Relaxed structures: C2/m Ni3Sn4(100) on P63mc AlN(10-10)

3 cells of Ni3Sn4(100) on 4 of AlN(10-10), with [001] along [0001]; the film is strained by +2.4% and −4.4% in the plane and +1.1% along its normal. The learned potential PET-MAD placed the film on the substrate, for up to three pairs of terminations. DFT then relaxed up to 6 Å on each side of the interface, with the rest of the substrate held and the rest of the film rigid, and the same atoms of each slab alone.

The interface (56 Al, 56 N, 18 Ni and 24 Sn atoms), relaxed in r2SCAN+rVV10:
154
Lattice="0 4.9718 0 -12.4063 0 0 0 0 43.2" pbc="T T F"
N -9.306 3.088 6.908
N -6.205 3.088 6.908
N -3.103 3.088 6.908
N -0.002 3.088 6.908
Al -9.308 4.838 7.105
Al -6.206 4.838 7.105
Al -3.104 4.838 7.105
Al -0.003 4.838 7.105
N -10.858 0.605 7.737
N -7.757 0.605 7.737
N -4.655 0.605 7.737
N -1.553 0.605 7.737
Al -10.856 2.504 7.675
Al -7.755 2.504 7.675
Al -4.653 2.504 7.675
Al -1.552 2.504 7.675
N -10.857 3.065 9.548
N -7.755 3.065 9.548
N -4.654 3.065 9.548
N -1.552 3.065 9.548
Al -10.857 4.949 9.584
Al -7.755 4.949 9.584
Al -4.654 4.949 9.584
Al -1.552 4.949 9.584
N -9.306 0.586 10.434
N -6.205 0.586 10.434
N -3.103 0.586 10.434
N -0.002 0.586 10.434
Al -9.306 2.49 10.43
Al -6.204 2.49 10.43
Al -3.103 2.49 10.43
Al -0.001 2.49 10.43
N -9.305 3.066 12.229
N -6.203 3.066 12.229
N -3.102 3.066 12.229
N 0 3.066 12.229
Al -9.305 4.963 12.229
Al -6.203 4.963 12.229
Al -3.102 4.963 12.229
Al 0 4.963 12.229
N -10.856 0.58 13.124
N -7.754 0.58 13.124
N -4.652 0.58 13.124
N -1.551 0.58 13.124
Al -10.856 2.478 13.124
Al -7.754 2.478 13.124
Al -4.652 2.478 13.124
Al -1.551 2.478 13.124
N -10.856 3.066 14.915
N -7.754 3.066 14.915
N -4.652 3.066 14.915
N -1.551 3.066 14.915
Al -10.856 4.963 14.915
Al -7.754 4.963 14.915
Al -4.652 4.963 14.915
Al -1.551 4.963 14.915
N -9.305 0.58 15.81
N -6.203 0.58 15.81
N -3.102 0.58 15.81
N 0 0.58 15.81
Al -9.305 2.478 15.81
Al -6.203 2.478 15.81
Al -3.102 2.478 15.81
Al 0 2.478 15.81
N -9.305 3.066 17.601
N -6.203 3.066 17.601
N -3.102 3.066 17.601
N 0 3.066 17.601
Al -9.305 4.963 17.601
Al -6.203 4.963 17.601
Al -3.102 4.963 17.601
Al 0 4.963 17.601
N -10.856 0.58 18.496
N -7.754 0.58 18.496
N -4.652 0.58 18.496
N -1.551 0.58 18.496
Al -10.856 2.478 18.496
Al -7.754 2.478 18.496
Al -4.652 2.478 18.496
Al -1.551 2.478 18.496
Al -1.551 0 20.297
N -10.855 3.071 20.29
N -7.754 3.07 20.293
N -4.652 3.07 20.29
N -1.55 3.072 20.288
Al -10.855 4.969 20.291
Al -7.754 4.968 20.284
Al -4.652 4.969 20.291
N -12.403 0.588 21.187
N -9.302 0.586 21.166
N -6.205 0.586 21.166
N -3.104 0.588 21.187
Al -9.305 2.478 21.183
Al -6.202 2.478 21.184
Al -3.101 2.481 21.176
Al 0 2.481 21.176
Al -12.393 0.022 23.003
Al -9.272 0.019 22.974
Al -6.235 0.019 22.974
Al -3.114 0.022 23.003
N -9.309 3.095 22.986
N -6.198 3.095 22.986
N -3.098 3.097 22.975
N -0.003 3.097 22.975
N -10.827 0.639 23.803
N -7.754 0.627 23.832
N -4.68 0.638 23.802
N -1.55 0.647 23.802
Al -10.859 2.479 23.832
Al -7.753 2.453 23.847
Al -4.647 2.479 23.832
Al -1.55 2.5 23.854
Ni -1.547 0.021 25.583
Ni -5.336 0.249 25.553
Ni -10.162 0.251 25.552
Sn -7.749 4.048 26.12
Sn -11.925 3.656 26.352
Sn -3.573 3.654 26.352
Sn -9.733 1.768 27.444
Sn -5.764 1.767 27.444
Sn -1.545 1.647 27.48
Ni -9.748 4.257 27.915
Ni -5.749 4.256 27.916
Ni -1.545 4.167 28.035
Ni -11.865 2.768 28.811
Ni -7.748 2.798 28.83
Ni -3.631 2.767 28.811
Sn -11.831 0.295 29.307
Sn -7.749 0.306 29.329
Sn -3.665 0.295 29.307
Sn -9.816 3.138 30.449
Sn -5.681 3.138 30.449
Sn -1.545 3.138 30.465
Ni -11.883 1.804 31.332
Ni -7.748 1.804 31.332
Ni -3.612 1.804 31.332
Sn -9.815 0.512 32.233
Sn -5.68 0.512 32.233
Sn -1.545 0.512 32.233
Sn -11.884 3.25 33.385
Sn -7.749 3.25 33.385
Sn -3.614 3.25 33.385
Ni -11.883 0.777 33.837
Ni -7.747 0.777 33.837
Ni -3.612 0.777 33.837
Ni -9.818 4.318 34.604
Ni -5.682 4.318 34.604
Ni -1.547 4.318 34.604
Sn -9.82 1.869 35.371
Sn -5.684 1.869 35.371
Sn -1.549 1.869 35.371
Sn -11.886 4.683 36.318
Sn -7.751 4.683 36.318
Sn -3.615 4.683 36.318

The strained slab of C2/m Ni3Sn4(100) alone (18 Ni and 24 Sn atoms), relaxed in r2SCAN+rVV10:
42
Lattice="0 4.9718 0 -12.4063 0 0 0 0 24" pbc="T T F"
Ni -9.817 0.002 6.7
Ni -5.673 0.001 6.7
Ni -1.541 0.01 6.698
Sn -11.884 3.774 7.287
Sn -7.745 3.78 7.287
Sn -3.604 3.775 7.287
Sn -9.811 1.777 8.378
Sn -5.676 1.777 8.377
Sn -1.54 1.776 8.384
Ni -9.811 4.266 9.103
Ni -5.676 4.266 9.103
Ni -1.54 4.266 9.104
Ni -11.878 2.829 9.755
Ni -7.743 2.829 9.754
Ni -3.608 2.829 9.755
Sn -11.878 0.363 10.313
Sn -7.743 0.363 10.312
Sn -3.609 0.363 10.313
Sn -9.81 3.154 11.456
Sn -5.675 3.153 11.456
Sn -1.539 3.154 11.457
Ni -11.877 1.828 12.333
Ni -7.741 1.828 12.333
Ni -3.606 1.828 12.333
Sn -9.809 0.536 13.234
Sn -5.673 0.536 13.234
Sn -1.538 0.536 13.234
Sn -11.878 3.274 14.387
Sn -7.742 3.274 14.387
Sn -3.607 3.274 14.387
Ni -11.876 0.8 14.839
Ni -7.74 0.8 14.839
Ni -3.605 0.8 14.839
Ni -9.811 4.341 15.605
Ni -5.676 4.341 15.605
Ni -1.54 4.341 15.605
Sn -9.813 1.893 16.372
Sn -5.678 1.893 16.372
Sn -1.542 1.893 16.372
Sn -11.88 4.707 17.319
Sn -7.744 4.707 17.319
Sn -3.609 4.707 17.319

The interface (56 Al, 56 N, 18 Ni and 24 Sn atoms), relaxed in r2SCAN+rVV10:
154
Lattice="0 4.9718 0 -12.4063 0 0 0 0 43.2" pbc="T T F"
N -9.306 3.088 6.869
N -6.205 3.088 6.869
N -3.103 3.088 6.869
N -0.002 3.088 6.869
Al -9.308 4.838 7.065
Al -6.206 4.838 7.065
Al -3.104 4.838 7.065
Al -0.003 4.838 7.065
Al -10.856 2.504 7.635
Al -7.755 2.504 7.635
Al -4.653 2.504 7.635
Al -1.552 2.504 7.635
N -10.858 0.605 7.698
N -7.757 0.605 7.698
N -4.655 0.605 7.698
N -1.553 0.605 7.698
N -10.857 3.065 9.508
N -7.755 3.065 9.508
N -4.654 3.065 9.508
N -1.552 3.065 9.508
Al -10.857 4.949 9.544
Al -7.755 4.949 9.544
Al -4.654 4.949 9.544
Al -1.552 4.949 9.544
N -9.306 0.586 10.394
N -6.205 0.586 10.394
N -3.103 0.586 10.394
N -0.002 0.586 10.394
Al -9.306 2.49 10.39
Al -6.204 2.49 10.39
Al -3.103 2.49 10.39
Al -0.001 2.49 10.39
N -9.305 3.066 12.189
N -6.203 3.066 12.189
N -3.102 3.066 12.189
N 0 3.066 12.189
Al -9.305 4.963 12.189
Al -6.203 4.963 12.189
Al -3.102 4.963 12.189
Al 0 4.963 12.189
N -10.856 0.58 13.084
N -7.754 0.58 13.084
N -4.652 0.58 13.084
N -1.551 0.58 13.084
Al -10.856 2.478 13.084
Al -7.754 2.478 13.084
Al -4.652 2.478 13.084
Al -1.551 2.478 13.084
N -10.856 3.066 14.875
N -7.754 3.066 14.875
N -4.652 3.066 14.875
N -1.551 3.066 14.875
Al -10.856 4.963 14.875
Al -7.754 4.963 14.875
Al -4.652 4.963 14.875
Al -1.551 4.963 14.875
N -9.305 0.58 15.77
N -6.203 0.58 15.77
N -3.102 0.58 15.77
N 0 0.58 15.77
Al -9.305 2.478 15.77
Al -6.203 2.478 15.77
Al -3.102 2.478 15.77
Al 0 2.478 15.77
N -9.305 3.066 17.561
N -6.203 3.066 17.561
N -3.102 3.066 17.561
N 0 3.066 17.561
Al -9.305 4.963 17.561
Al -6.203 4.963 17.561
Al -3.102 4.963 17.561
Al 0 4.963 17.561
N -10.856 0.58 18.456
N -7.754 0.58 18.456
N -4.652 0.58 18.456
N -1.551 0.58 18.456
Al -10.856 2.478 18.456
Al -7.754 2.478 18.456
Al -4.652 2.478 18.456
Al -1.551 2.478 18.456
N -10.842 3.072 20.238
N -1.564 3.072 20.238
Al -10.841 4.962 20.222
Al -1.565 4.962 20.222
N -7.753 3.061 20.278
N -4.653 3.061 20.278
Al -7.754 4.966 20.266
Al -4.652 4.966 20.266
N 0 0.6 21.032
N -9.317 0.58 21.145
N -3.089 0.58 21.144
Al 0 2.48 21.094
N -6.203 0.574 21.169
Al -9.316 2.476 21.177
Al -6.203 2.473 21.198
Al -3.09 2.476 21.177
Al 0 0.012 22.774
N 0 3.112 22.854
Al -9.384 4.966 22.944
Al -3.021 4.966 22.944
N -9.359 3.076 22.998
N -6.203 3.059 23.037
N -3.047 3.076 22.998
Al -6.203 4.95 22.97
N -7.797 0.598 23.735
N -4.609 0.598 23.735
N -10.949 0.621 23.751
N -1.457 0.621 23.751
Al -10.947 2.481 23.866
Al -7.802 2.478 23.906
Al -4.603 2.478 23.906
Al -1.458 2.481 23.866
Sn -12.404 0.251 25.555
Sn -8.168 0.189 25.815
Sn -4.234 0.189 25.814
Ni -12.404 2.773 26.142
Ni -8.255 2.725 26.358
Ni -4.146 2.725 26.358
Ni -10.323 4.144 27.073
Ni -2.079 4.144 27.072
Ni -6.201 4.159 27.19
Sn -10.368 1.67 27.391
Sn -2.033 1.67 27.391
Sn -6.201 1.69 27.522
Sn -12.404 3.846 28.668
Sn -8.294 3.834 28.787
Sn -4.108 3.834 28.787
Ni -10.357 0.219 29.535
Ni -2.044 0.219 29.535
Ni -6.201 0.211 29.589
Sn -12.403 1.537 30.419
Sn -8.278 1.507 30.45
Sn -4.123 1.507 30.45
Sn -10.337 3.696 31.588
Sn -6.202 3.696 31.588
Sn -2.067 3.696 31.588
Ni -10.335 1.217 32.102
Ni -6.199 1.217 32.102
Ni -2.064 1.217 32.102
Ni -12.404 2.614 32.896
Ni -8.268 2.614 32.896
Ni -4.133 2.614 32.896
Sn -12.402 0.136 33.462
Sn -8.266 0.136 33.462
Sn -4.131 0.136 33.462
Sn -10.335 2.222 34.633
Sn -6.199 2.222 34.633
Sn -2.064 2.222 34.633
Ni -12.404 3.609 35.377
Ni -8.269 3.609 35.377
Ni -4.134 3.609 35.377
Sn -10.336 4.744 36.326
Sn -6.201 4.744 36.326
Sn -2.066 4.744 36.326

The strained slab of C2/m Ni3Sn4(100) alone (18 Ni and 24 Sn atoms), relaxed in r2SCAN+rVV10:
42
Lattice="0 4.9718 0 -12.4063 0 0 0 0 24" pbc="T T F"
Sn -12.402 0.174 6.707
Sn -8.266 0.174 6.707
Sn -4.131 0.174 6.707
Ni -12.402 2.705 7.383
Ni -8.266 2.705 7.383
Ni -4.131 2.705 7.383
Ni -10.335 4.146 8.127
Ni -6.199 4.146 8.127
Ni -2.064 4.146 8.127
Sn -10.334 1.663 8.432
Sn -6.199 1.663 8.432
Sn -2.063 1.663 8.432
Sn -12.402 3.885 9.738
Sn -8.267 3.885 9.738
Sn -4.132 3.885 9.738
Ni -10.335 0.243 10.569
Ni -6.199 0.243 10.569
Ni -2.064 0.243 10.569
Sn -12.403 1.557 11.437
Sn -8.268 1.557 11.437
Sn -4.132 1.557 11.437
Sn -10.337 3.735 12.601
Sn -6.202 3.735 12.601
Sn -2.066 3.735 12.601
Ni -10.335 1.256 13.115
Ni -6.199 1.256 13.115
Ni -2.064 1.256 13.115
Ni -12.404 2.652 13.909
Ni -8.268 2.652 13.909
Ni -4.133 2.652 13.909
Sn -12.402 0.175 14.475
Sn -8.266 0.175 14.475
Sn -4.131 0.175 14.475
Sn -10.334 2.26 15.646
Sn -6.199 2.26 15.646
Sn -2.063 2.26 15.646
Ni -12.404 3.647 16.39
Ni -8.269 3.647 16.39
Ni -4.133 3.647 16.39
Sn -10.336 4.782 17.339
Sn -6.201 4.782 17.339
Sn -2.065 4.782 17.339

The interface (56 Al, 56 N, 18 Ni and 24 Sn atoms), relaxed in r2SCAN+rVV10:
154
Lattice="0 4.9718 0 -12.4063 0 0 0 0 43.2" pbc="T T F"
N -9.306 3.088 6.918
N -6.205 3.088 6.918
N -3.103 3.088 6.918
N -0.002 3.088 6.918
Al -9.308 4.838 7.114
Al -6.206 4.838 7.114
Al -3.104 4.838 7.114
Al -0.003 4.838 7.114
N -10.858 0.605 7.747
N -7.757 0.605 7.747
N -4.655 0.605 7.747
N -1.553 0.605 7.747
Al -10.856 2.504 7.684
Al -7.755 2.504 7.684
Al -4.653 2.504 7.684
Al -1.552 2.504 7.684
N -10.857 3.065 9.557
N -7.755 3.065 9.557
N -4.654 3.065 9.557
N -1.552 3.065 9.557
Al -10.857 4.949 9.593
Al -7.755 4.949 9.593
Al -4.654 4.949 9.593
Al -1.552 4.949 9.593
N -9.306 0.586 10.443
N -6.205 0.586 10.443
N -3.103 0.586 10.443
N -0.002 0.586 10.443
Al -9.306 2.49 10.439
Al -6.204 2.49 10.439
Al -3.103 2.49 10.439
Al -0.001 2.49 10.439
N -9.305 3.066 12.238
N -6.203 3.066 12.238
N -3.102 3.066 12.238
N 0 3.066 12.238
Al -9.305 4.963 12.238
Al -6.203 4.963 12.238
Al -3.102 4.963 12.238
Al 0 4.963 12.238
N -10.856 0.58 13.133
N -7.754 0.58 13.133
N -4.652 0.58 13.133
N -1.551 0.58 13.133
Al -10.856 2.478 13.133
Al -7.754 2.478 13.133
Al -4.652 2.478 13.133
Al -1.551 2.478 13.133
N -10.856 3.066 14.924
N -7.754 3.066 14.924
N -4.652 3.066 14.924
N -1.551 3.066 14.924
Al -10.856 4.963 14.924
Al -7.754 4.963 14.924
Al -4.652 4.963 14.924
Al -1.551 4.963 14.924
N -9.305 0.58 15.819
N -6.203 0.58 15.819
N -3.102 0.58 15.819
N 0 0.58 15.819
Al -9.305 2.478 15.819
Al -6.203 2.478 15.819
Al -3.102 2.478 15.819
Al 0 2.478 15.819
N -9.305 3.066 17.61
N -6.203 3.066 17.61
N -3.102 3.066 17.61
N 0 3.066 17.61
Al -9.305 4.963 17.61
Al -6.203 4.963 17.61
Al -3.102 4.963 17.61
Al 0 4.963 17.61
N -10.856 0.58 18.505
N -7.754 0.58 18.505
N -4.652 0.58 18.505
N -1.551 0.58 18.505
Al -10.856 2.478 18.505
Al -7.754 2.478 18.505
Al -4.652 2.478 18.505
Al -1.551 2.478 18.505
Al -10.856 0.002 20.285
N -10.855 3.077 20.308
N -7.752 3.066 20.299
N -4.653 3.056 20.299
N -1.553 3.066 20.299
Al -7.75 4.962 20.293
Al -4.652 4.957 20.311
Al -1.555 4.962 20.293
N -9.297 0.596 21.145
N -0.008 0.596 21.145
N -6.205 0.567 21.215
N -3.099 0.568 21.215
Al -9.305 2.488 21.215
Al -6.208 2.463 21.185
Al -3.097 2.463 21.185
Al 0.001 2.488 21.215
Al -12.351 0.044 22.932
Al -9.36 0.044 22.932
N -6.193 3.046 22.985
N -3.111 3.045 22.985
N -9.276 3.11 23.02
N -0.028 3.109 23.02
Al -6.244 4.941 23.019
Al -3.061 4.941 23.019
N -10.856 0.687 23.752
Al -4.652 2.42 23.848
N -7.814 0.593 23.862
N -4.652 0.562 23.865
N -1.49 0.593 23.862
Al -10.855 2.511 23.95
Al -7.725 2.458 23.922
Al -1.58 2.458 23.921
Sn -8.637 4.602 25.719
Sn -0.67 4.602 25.719
Sn -4.653 4.551 25.818
Ni -6.712 3.17 26.45
Ni -2.595 3.17 26.449
Ni -10.857 3.302 26.439
Sn -8.822 1.933 27.363
Sn -0.486 1.933 27.364
Sn -4.654 1.878 27.459
Sn -10.857 4.738 28.545
Sn -6.747 4.695 28.513
Sn -2.56 4.695 28.513
Ni -6.731 2.211 28.994
Ni -2.577 2.211 28.994
Ni -10.857 2.251 28.977
Ni -8.793 0.837 29.886
Ni -4.654 0.806 29.899
Ni -0.514 0.837 29.886
Sn -8.788 3.309 30.382
Sn -4.654 3.293 30.393
Sn -0.519 3.309 30.382
Sn -10.857 1.142 31.549
Sn -6.721 1.142 31.549
Sn -2.586 1.142 31.549
Ni -8.789 4.803 32.39
Ni -4.653 4.803 32.39
Ni -0.518 4.803 32.39
Sn -10.857 3.501 33.263
Sn -6.721 3.501 33.263
Sn -2.586 3.501 33.263
Sn -8.791 1.204 34.563
Sn -4.656 1.204 34.563
Sn -0.52 1.204 34.563
Ni -8.79 3.7 34.847
Ni -4.655 3.7 34.847
Ni -0.519 3.7 34.847
Ni -10.857 2.271 35.557
Ni -6.721 2.271 35.557
Ni -2.586 2.271 35.557
Sn -10.86 4.702 36.328
Sn -6.725 4.702 36.328
Sn -2.59 4.702 36.328

The strained slab of C2/m Ni3Sn4(100) alone (18 Ni and 24 Sn atoms), relaxed in r2SCAN+rVV10:
42
Lattice="0 4.9718 0 -12.4063 0 0 0 0 24" pbc="T T F"
Sn -8.79 4.32 6.607
Sn -4.655 4.32 6.607
Sn -0.519 4.32 6.607
Ni -10.858 3.202 7.592
Ni -6.722 3.202 7.592
Ni -2.587 3.202 7.592
Sn -8.79 1.773 8.359
Sn -4.654 1.773 8.359
Sn -0.519 1.773 8.359
Sn -10.857 4.698 9.532
Sn -6.722 4.698 9.532
Sn -2.586 4.698 9.532
Ni -10.857 2.199 10.047
Ni -6.722 2.199 10.047
Ni -2.586 2.199 10.047
Ni -8.789 0.814 10.909
Ni -4.654 0.814 10.909
Ni -0.518 0.814 10.909
Sn -8.789 3.285 11.37
Sn -4.654 3.285 11.37
Sn -0.518 3.285 11.37
Sn -10.857 1.117 12.561
Sn -6.721 1.117 12.561
Sn -2.586 1.117 12.561
Ni -8.789 4.778 13.402
Ni -4.653 4.778 13.402
Ni -0.518 4.778 13.402
Sn -10.857 3.476 14.275
Sn -6.721 3.476 14.275
Sn -2.586 3.476 14.275
Sn -8.791 1.179 15.575
Sn -4.656 1.179 15.575
Sn -0.52 1.179 15.575
Ni -8.79 3.675 15.859
Ni -4.655 3.675 15.859
Ni -0.519 3.675 15.859
Ni -10.857 2.246 16.569
Ni -6.721 2.246 16.569
Ni -2.586 2.246 16.569
Sn -10.86 4.677 17.341
Sn -6.725 4.677 17.341
Sn -2.59 4.677 17.341
